Relaxed surfaces of RbCaCl3 (Pnma)

Miller indices refer to the conventional cell with roughly a = 7.5 Å, b = 10.6 Å, c = 7.4 Å. A slab's termination, or an adsorbate's site, needn't be the most stable one. Unless it was free, the lattice is the bulk crystal's, which may come from another functional.

A (010) slab (4 Ca, 12 Cl and 4 Rb atoms), relaxed in r2SCAN+rVV10 with the first 10 atoms held:
20
Lattice="7.3432 0 0 0 7.5591 0 0 0 24.227" pbc="T T F"
Cl 4.2 0.093 10.988
Rb 3.562 3.362 10.988
Cl 6.815 3.872 10.988
Rb 0.11 7.141 10.988
Cl 1.48 1.542 13.239
Cl 2.191 5.322 13.239
Ca 3.672 0 13.633
Ca 0 3.78 13.633
Cl 5.152 2.237 14.026
Cl 5.863 6.017 14.026
Cl 5.132 2.206 7.94
Cl 5.883 5.986 7.94
Ca 7.277 3.731 8.391
Ca 3.738 7.511 8.391
Cl 1.563 1.581 8.706
Cl 2.109 5.361 8.706
Rb 0.051 0.413 16.058
Rb 3.62 4.192 16.058
Cl 0.401 3.684 16.292
Cl 3.271 7.464 16.292

A (100) slab (8 Ca, 24 Cl and 8 Rb atoms), relaxed in r2SCAN+rVV10:
40
Lattice="7.3432 0 0 0 10.578 0 0 0 30.3233" pbc="T T F"
Cl 6.024 5.417 8.186
Cl 6.024 10.45 8.186
Cl 3.107 7.933 9.198
Cl 3.736 2.644 9.422
Rb 7.153 2.644 9.404
Ca 3.812 5.37 9.52
Ca 3.812 10.497 9.52
Rb 7.204 7.933 9.834
Cl 1.513 0.28 10.994
Cl 1.513 5.009 10.994
Cl 5.108 5.638 11.838
Cl 5.108 10.229 11.838
Rb 3.53 2.644 12.797
Cl 6.875 2.644 13.242
Cl 0.54 7.933 13.18
Ca 0.052 5.305 13.259
Ca 0.052 10.562 13.259
Rb 3.788 7.933 13.771
Cl 2.242 0.385 14.804
Cl 2.242 4.904 14.804
Cl 5.913 5.674 15.52
Cl 5.913 10.193 15.52
Rb 0.117 2.644 16.552
Ca 3.724 0.016 17.064
Cl 4.212 2.644 17.143
Ca 3.724 5.273 17.064
Cl 3.203 7.933 17.081
Rb 7.201 7.933 17.527
Cl 1.437 0.349 18.485
Cl 1.437 4.94 18.485
Cl 5.185 5.569 19.329
Cl 5.185 10.298 19.329
Rb 3.533 2.644 20.49
Ca 0.141 0.081 20.803
Ca 0.141 5.208 20.803
Cl 0.064 7.933 20.901
Rb 3.481 7.933 20.919
Cl 6.778 2.644 21.126
Cl 2.353 0.128 22.137
Cl 2.353 5.161 22.137

A (010) slab (4 Ca, 12 Cl and 4 Rb atoms), relaxed in r2SCAN+rVV10:
20
Lattice="7.3432 0 0 0 7.5591 0 0 0 26.478" pbc="T T F"
Cl 4.213 0.087 7.782
Rb 7.331 7.239 8.171
Cl 2.009 5.389 10.055
Cl 1.434 1.605 10.227
Ca 3.66 0.035 10.321
Ca 0.054 3.783 10.877
Cl 5.795 5.936 10.923
Cl 5.281 2.143 11.051
Cl 3.099 7.44 13.043
Rb 3.811 4.138 13.218
Rb 7.204 0.359 13.26
Cl 0.573 3.66 13.435
Cl 5.734 5.923 15.427
Ca 3.617 0.003 15.601
Cl 5.22 2.157 15.555
Ca 0.012 3.815 16.157
Cl 2.237 5.385 16.251
Cl 1.662 1.609 16.423
Rb 3.684 3.46 18.307
Cl 6.801 3.866 18.696

A (101) slab (8 Ca, 24 Cl and 8 Rb atoms), relaxed in r2SCAN+rVV10 with the first 20 atoms held:
40
Lattice="10.5387 0 0 0 10.578 0 0 0 24.6675" pbc="T T F"
Cl 3.165 2.644 10.51
Cl 5.497 5.683 10.456
Cl 5.497 10.184 10.456
Cl 8.568 7.933 10.639
Ca 2.864 0 10.953
Ca 8.133 0 10.953
Ca 2.864 5.289 10.953
Ca 8.133 5.289 10.953
Cl 7.698 2.644 11.267
Cl 2.562 7.933 11.397
Cl 0.231 0.394 11.45
Cl 0.231 4.895 11.45
Rb 5.351 7.933 13.217
Rb 10.468 7.933 13.374
Cl 3.437 0.394 13.574
Cl 3.437 4.895 13.574
Cl 7.712 5.683 13.6
Cl 7.712 10.184 13.6
Rb 0.681 2.644 13.799
Rb 5.798 2.644 13.957
Cl 8.476 0.362 8.315
Cl 8.476 4.927 8.315
Cl 2.432 5.627 8.308
Rb 0.131 7.933 8.333
Rb 4.779 7.933 8.308
Cl 2.432 10.24 8.308
Rb 5.915 2.644 8.628
Rb 0.282 2.644 8.811
Cl 0.376 5.557 15.747
Cl 0.376 10.31 15.747
Cl 8.581 2.644 15.883
Cl 3.358 7.933 15.965
Ca 3.051 0.021 16.164
Ca 3.051 5.268 16.164
Ca 8.237 5.335 16.174
Ca 8.237 10.532 16.174
Cl 2.575 2.644 16.578
Cl 5.649 0.438 16.678
Cl 5.649 4.851 16.678
Cl 8.13 7.933 16.752

A (001) slab (8 Ca, 24 Cl and 8 Rb atoms), relaxed in r2SCAN+rVV10:
40
Lattice="7.5591 0 0 0 10.578 0 0 0 29.8757" pbc="T T F"
Cl 5.23 5.439 8.09
Cl 5.23 10.428 8.09
Cl 0.147 2.644 9.038
Rb 4.155 2.644 9.397
Rb 3.735 7.933 9.431
Ca 7.403 0.018 9.491
Ca 7.403 5.271 9.491
Cl 0.29 7.933 9.732
Cl 2.248 0.28 10.827
Cl 2.248 5.009 10.827
Cl 6.045 0.306 11.752
Cl 6.045 4.983 11.752
Cl 3.858 7.933 12.701
Rb 0.407 2.644 12.994
Ca 3.71 0.004 13.104
Ca 3.71 5.285 13.104
Rb 7.168 7.933 13.17
Cl 3.654 2.644 13.583
Cl 1.447 5.624 14.54
Cl 1.447 10.243 14.54
Cl 5.226 5.624 15.336
Cl 5.226 10.243 15.336
Cl 7.434 2.644 16.293
Rb 3.388 7.933 16.706
Ca 7.49 0.004 16.771
Ca 7.49 5.285 16.771
Rb 4.187 2.644 16.881
Cl 0.078 7.933 17.174
Cl 2.266 0.306 18.124
Cl 2.266 4.983 18.124
Cl 6.028 0.28 19.049
Cl 6.028 5.009 19.049
Cl 4.07 7.933 20.144
Ca 3.624 0.018 20.385
Ca 3.624 5.271 20.385
Rb 7.515 7.933 20.445
Rb 0.375 2.644 20.478
Cl 3.927 2.644 20.837
Cl 1.45 5.439 21.786
Cl 1.45 10.428 21.786

A (121) slab (12 Ca, 36 Cl and 12 Rb atoms), relaxed in r2SCAN+rVV10 with the first 20 atoms held:
60
Lattice="10.5387 0 0 -0.3052 14.9286 0 0 0 26.6514" pbc="T T F"
Cl 2.29 0.301 11.746
Cl 3.132 7.783 11.728
Cl 7.393 11.006 11.682
Cl 7.679 3.45 11.774
Cl 0.075 5.709 12.696
Rb 10.468 2.166 13.064
Rb 5.046 2.055 13.175
Ca 2.711 5.637 13.326
Ca 7.98 5.637 13.326
Ca 2.558 13.101 13.326
Ca 7.828 13.101 13.326
Cl 5.191 13.731 13.251
Cl -0.075 12.472 13.4
Rb 0.376 9.219 13.476
Rb 5.493 9.108 13.588
Cl 5.347 5.565 13.956
Cl 2.29 3.491 14.923
Cl 8.282 7.824 14.877
Cl 3.132 10.973 14.905
Cl 8.568 0.268 14.969
Cl 7.69 4.271 8.134
Cl 2.401 6.969 8.137
Cl 8.064 11.776 8.169
Cl 2.424 14.314 8.205
Cl 5.231 9.353 8.886
Cl 0.157 2.372 9.426
Rb 10.313 5.712 9.447
Ca 2.742 1.615 9.523
Ca 8.011 2.099 9.539
Rb 5.154 5.816 9.451
Ca 2.64 9.153 9.537
Ca 7.821 9.586 9.541
Cl 5.421 1.446 9.642
Rb 5.326 13.017 9.608
Cl -0.043 9.299 9.938
Rb 0.033 12.9 9.863
Cl 7.57 7.28 11.119
Cl 2.797 11.444 11.108
Cl 8.165 14.762 11.115
Cl 3.055 3.916 11.17
Cl 8.39 3.994 15.532
Cl 2.367 7.357 15.481
Cl 7.491 11.44 15.537
Cl 2.32 14.758 15.543
Cl 5.465 1.975 16.713
Rb 5.084 13.303 16.788
Cl 0.001 9.828 17.01
Rb -0.209 13.186 17.044
Ca 8.139 1.688 17.11
Ca 2.782 2.121 17.114
Ca 7.95 9.175 17.112
Ca 2.68 9.658 17.128
Rb 0.268 5.458 17.2
Rb 5.648 5.562 17.205
Cl 5.265 8.902 17.225
Cl 0.191 1.921 17.765
Cl 2.693 11.889 18.446
Cl 3.021 4.305 18.514
Cl 8.271 7.002 18.517
Cl 7.591 14.427 18.482
